Relaxed surfaces of MnCo2Rh6 (P-31m)

Miller indices refer to the conventional cell with roughly a = 4.6 Å, c = 6.5 Å. A slab's termination, or an adsorbate's site, needn't be the most stable one. Unless it was free, the lattice is the bulk crystal's, which may come from another functional.

A (0001) slab (4 Co, 2 Mn and 12 Rh atoms, net moment 3.4 μB), relaxed in RPBE:
18
Lattice="4.6724 0 0 -2.3362 4.0464 0 0 0 25.0049" pbc="T T F"
Rh 3.103 0 7.203
Rh 0.785 1.359 7.203
Rh -1.552 2.687 7.203
Mn 0 0 9.249
Co 2.336 1.349 9.25
Co 0 2.698 9.25
Rh 1.564 0 11.355
Rh -0.782 1.354 11.355
Rh 1.554 2.692 11.355
Rh 3.109 0 13.65
Rh 0.782 1.354 13.65
Rh -1.554 2.692 13.65
Mn 0 0 15.756
Co 2.336 1.349 15.755
Co 0 2.698 15.755
Rh 1.569 0 17.802
Rh -0.785 1.359 17.802
Rh 1.552 2.687 17.802

A (0001) slab with N added as an adsorbate (12 Co, 6 Mn, 1 N and 36 Rh atoms, net moment 10.3 μB), relaxed in RPBE with the first 27 atoms held:
55
Lattice="0 8.0928 0 -7.0086 4.0464 0 0 0 25.0049" pbc="T T F"
Rh -1.552 2.687 5.953
Rh -3.905 4.046 5.953
Rh -6.224 5.405 5.953
Rh -1.552 5.405 5.953
Rh -3.888 6.734 5.953
Rh -6.242 8.093 5.953
Rh -1.569 8.093 5.953
Rh -3.888 9.452 5.953
Rh -6.224 10.78 5.953
Mn 0 0 7.999
Co -2.336 1.349 8
Co -4.672 2.698 8
Co 0 2.698 8
Mn -2.336 4.046 7.999
Co -4.672 5.395 8
Co 0 5.395 8
Co -2.336 6.744 8
Mn -4.672 8.093 7.999
Rh -0.782 1.354 10.105
Rh -3.118 2.692 10.105
Rh -5.445 4.046 10.105
Rh -0.772 4.046 10.105
Rh -3.118 5.401 10.105
Rh -5.454 6.739 10.105
Rh -0.782 6.739 10.105
Rh -3.109 8.093 10.105
Rh -5.454 9.447 10.105
Rh -1.555 2.693 12.398
Rh -3.9 4.048 12.399
Rh -6.226 5.405 12.391
Rh -1.556 5.402 12.399
Rh -3.891 6.738 12.401
Rh -6.237 8.094 12.402
Rh -1.567 8.094 12.391
Rh -3.891 9.449 12.402
Rh -6.226 10.783 12.39
Mn 0 0 14.475
Co -2.315 1.339 14.503
Co -4.69 2.71 14.503
Co -0.002 2.677 14.503
Mn -2.336 4.046 14.508
Co -4.687 5.383 14.503
Co 0 5.417 14.503
Co -2.318 6.753 14.503
Mn -4.672 8.093 14.478
Rh -5.431 6.78 16.52
Rh -3.157 8.093 16.52
Rh -5.431 9.406 16.52
Rh -0.812 1.405 16.634
Rh -3.126 2.682 16.555
Rh -5.388 4.046 16.635
Rh -0.76 4.046 16.556
Rh -3.125 5.411 16.556
Rh -0.812 6.687 16.634
N -0.002 8.093 17.639

A (0001) slab with N added as an adsorbate (12 Co, 6 Mn, 1 N and 36 Rh atoms, net moment 10.6 μB), relaxed in RPBE with the first 27 atoms held:
55
Lattice="0 8.0928 0 -7.0086 4.0464 0 0 0 25.0049" pbc="T T F"
Rh -1.552 2.687 5.953
Rh -3.905 4.046 5.953
Rh -6.224 5.405 5.953
Rh -1.552 5.405 5.953
Rh -3.888 6.734 5.953
Rh -6.242 8.093 5.953
Rh -1.569 8.093 5.953
Rh -3.888 9.452 5.953
Rh -6.224 10.78 5.953
Mn 0 0 7.999
Co -2.336 1.349 8
Co -4.672 2.698 8
Co 0 2.698 8
Mn -2.336 4.046 7.999
Co -4.672 5.395 8
Co 0 5.395 8
Co -2.336 6.744 8
Mn -4.672 8.093 7.999
Rh -0.782 1.354 10.105
Rh -3.118 2.692 10.105
Rh -5.445 4.046 10.105
Rh -0.772 4.046 10.105
Rh -3.118 5.401 10.105
Rh -5.454 6.739 10.105
Rh -0.782 6.739 10.105
Rh -3.109 8.093 10.105
Rh -5.454 9.447 10.105
Rh -1.549 2.688 12.392
Rh -3.905 4.044 12.402
Rh -6.229 5.398 12.404
Rh -1.554 5.394 12.4
Rh -3.89 6.733 12.402
Rh -6.238 8.092 12.398
Rh -1.57 8.086 12.387
Rh -3.895 9.447 12.392
Rh -6.228 10.78 12.399
Co -4.688 2.712 14.506
Mn -2.339 4.035 14.494
Co -4.682 5.384 14.493
Co -0.001 5.383 14.502
Co -6.987 6.736 14.505
Co -2.352 6.719 14.503
Mn -4.67 8.087 14.496
Mn -0.015 8.085 14.492
Co -2.341 9.434 14.468
Rh -0.832 1.353 16.513
Rh -3.103 2.638 16.513
Rh -3.08 8.122 16.515
Rh -5.479 3.985 16.647
Rh -0.772 4.039 16.554
Rh -3.063 5.391 16.647
Rh -0.784 6.725 16.553
Rh -5.487 6.778 16.648
Rh -5.458 9.438 16.553
N -4.676 5.38 17.662

A (0001) slab with O added as an adsorbate (12 Co, 6 Mn, 1 O and 36 Rh atoms, net moment 10.2 μB), relaxed in RPBE with the first 27 atoms held:
55
Lattice="0 8.0928 0 -7.0086 4.0464 0 0 0 25.0049" pbc="T T F"
Rh -1.552 2.687 5.953
Rh -3.905 4.046 5.953
Rh -6.224 5.405 5.953
Rh -1.552 5.405 5.953
Rh -3.888 6.734 5.953
Rh -6.242 8.093 5.953
Rh -1.569 8.093 5.953
Rh -3.888 9.452 5.953
Rh -6.224 10.78 5.953
Mn 0 0 7.999
Co -2.336 1.349 8
Co -4.672 2.698 8
Co 0 2.698 8
Mn -2.336 4.046 7.999
Co -4.672 5.395 8
Co 0 5.395 8
Co -2.336 6.744 8
Mn -4.672 8.093 7.999
Rh -0.782 1.354 10.105
Rh -3.118 2.692 10.105
Rh -5.445 4.046 10.105
Rh -0.772 4.046 10.105
Rh -3.118 5.401 10.105
Rh -5.454 6.739 10.105
Rh -0.782 6.739 10.105
Rh -3.109 8.093 10.105
Rh -5.454 9.447 10.105
Rh -1.56 2.69 12.395
Rh -3.907 4.046 12.397
Rh -6.231 5.405 12.395
Rh -1.56 5.403 12.395
Rh -3.896 6.737 12.404
Rh -6.242 8.093 12.405
Rh -1.574 8.093 12.395
Rh -3.896 9.449 12.404
Rh -6.231 10.78 12.395
Co -2.322 1.348 14.507
Co -4.695 2.716 14.506
Co -0.02 2.678 14.506
Mn -2.346 4.046 14.495
Co -4.695 5.377 14.506
Co -0.02 5.415 14.506
Co -2.322 6.745 14.507
Mn -4.68 8.093 14.476
Mn -0.009 8.093 14.49
Rh -3.138 2.683 16.547
Rh -0.776 4.046 16.543
Rh -3.138 5.41 16.547
Rh -5.448 6.772 16.522
Rh -3.161 8.093 16.521
Rh -5.448 9.414 16.522
Rh -0.829 1.411 16.639
Rh -5.393 4.046 16.64
Rh -0.829 6.682 16.639
O -0.017 8.093 17.788

A (0001) slab with O added as an adsorbate (12 Co, 6 Mn, 1 O and 36 Rh atoms, net moment 10.8 μB), relaxed in RPBE with the first 27 atoms held:
55
Lattice="0 8.0928 0 -7.0086 4.0464 0 0 0 25.0049" pbc="T T F"
Rh -1.552 2.687 5.953
Rh -3.905 4.046 5.953
Rh -6.224 5.405 5.953
Rh -1.552 5.405 5.953
Rh -3.888 6.734 5.953
Rh -6.242 8.093 5.953
Rh -1.569 8.093 5.953
Rh -3.888 9.452 5.953
Rh -6.224 10.78 5.953
Mn 0 0 7.999
Co -2.336 1.349 8
Co -4.672 2.698 8
Co 0 2.698 8
Mn -2.336 4.046 7.999
Co -4.672 5.395 8
Co 0 5.395 8
Co -2.336 6.744 8
Mn -4.672 8.093 7.999
Rh -0.782 1.354 10.105
Rh -3.118 2.692 10.105
Rh -5.445 4.046 10.105
Rh -0.772 4.046 10.105
Rh -3.118 5.401 10.105
Rh -5.454 6.739 10.105
Rh -0.782 6.739 10.105
Rh -3.109 8.093 10.105
Rh -5.454 9.447 10.105
Rh -1.554 2.692 12.403
Rh -3.897 4.047 12.395
Rh -6.228 5.398 12.395
Rh -1.556 5.406 12.391
Rh -3.892 6.741 12.395
Rh -6.24 8.088 12.391
Rh -1.564 8.092 12.403
Rh -3.891 9.448 12.403
Rh -6.221 10.784 12.391
Mn 0.001 0 14.5
Co -2.336 1.349 14.497
Co -4.643 2.698 14.505
Co -0.014 2.671 14.505
Mn -2.336 4.047 14.5
Co -4.672 5.395 14.486
Co 0 5.395 14.469
Co -2.352 6.77 14.505
Mn -4.673 8.092 14.5
Rh -5.438 4.049 16.534
Rh -0.749 4.081 16.515
Rh -3.124 5.406 16.534
Rh -5.456 6.731 16.534
Rh -0.763 6.701 16.515
Rh -5.496 9.45 16.515
Rh -0.716 1.354 16.644
Rh -3.151 2.749 16.644
Rh -3.141 8.036 16.644
O -2.336 1.349 17.808

A (0001) slab (12 Co, 6 Mn and 36 Rh atoms, net moment 11.3 μB), relaxed in RPBE with the first 27 atoms held:
54
Lattice="0 8.0928 0 -7.0086 4.0464 0 0 0 25.0049" pbc="T T F"
Rh -1.552 2.687 5.953
Rh -3.905 4.046 5.953
Rh -6.224 5.405 5.953
Rh -1.552 5.405 5.953
Rh -3.888 6.734 5.953
Rh -6.242 8.093 5.953
Rh -1.569 8.093 5.953
Rh -3.888 9.452 5.953
Rh -6.224 10.78 5.953
Mn 0 0 7.999
Co -2.336 1.349 8
Co -4.672 2.698 8
Co 0 2.698 8
Mn -2.336 4.046 7.999
Co -4.672 5.395 8
Co 0 5.395 8
Co -2.336 6.744 8
Mn -4.672 8.093 7.999
Rh -0.782 1.354 10.105
Rh -3.118 2.692 10.105
Rh -5.445 4.046 10.105
Rh -0.772 4.046 10.105
Rh -3.118 5.401 10.105
Rh -5.454 6.739 10.105
Rh -0.782 6.739 10.105
Rh -3.109 8.093 10.105
Rh -5.454 9.447 10.105
Rh -1.564 2.692 12.397
Rh -3.91 4.046 12.398
Rh -6.237 5.4 12.396
Rh -1.564 5.401 12.397
Rh -3.9 6.738 12.396
Rh -6.246 8.093 12.396
Rh -1.573 8.093 12.396
Rh -3.9 9.448 12.396
Rh -6.237 10.786 12.396
Co -0.016 2.694 14.501
Mn -2.352 4.046 14.502
Co -4.69 5.393 14.501
Co -0.016 5.399 14.501
Co -2.348 6.745 14.501
Mn -4.687 8.093 14.502
Mn -0.015 8.093 14.501
Co -2.348 9.441 14.501
Co -4.69 10.793 14.501
Rh -0.803 1.357 16.549
Rh -3.139 2.689 16.55
Rh -5.46 4.046 16.549
Rh -0.788 4.046 16.549
Rh -3.139 5.404 16.55
Rh -5.475 6.735 16.547
Rh -0.803 6.736 16.549
Rh -3.123 8.093 16.548
Rh -5.475 9.451 16.547
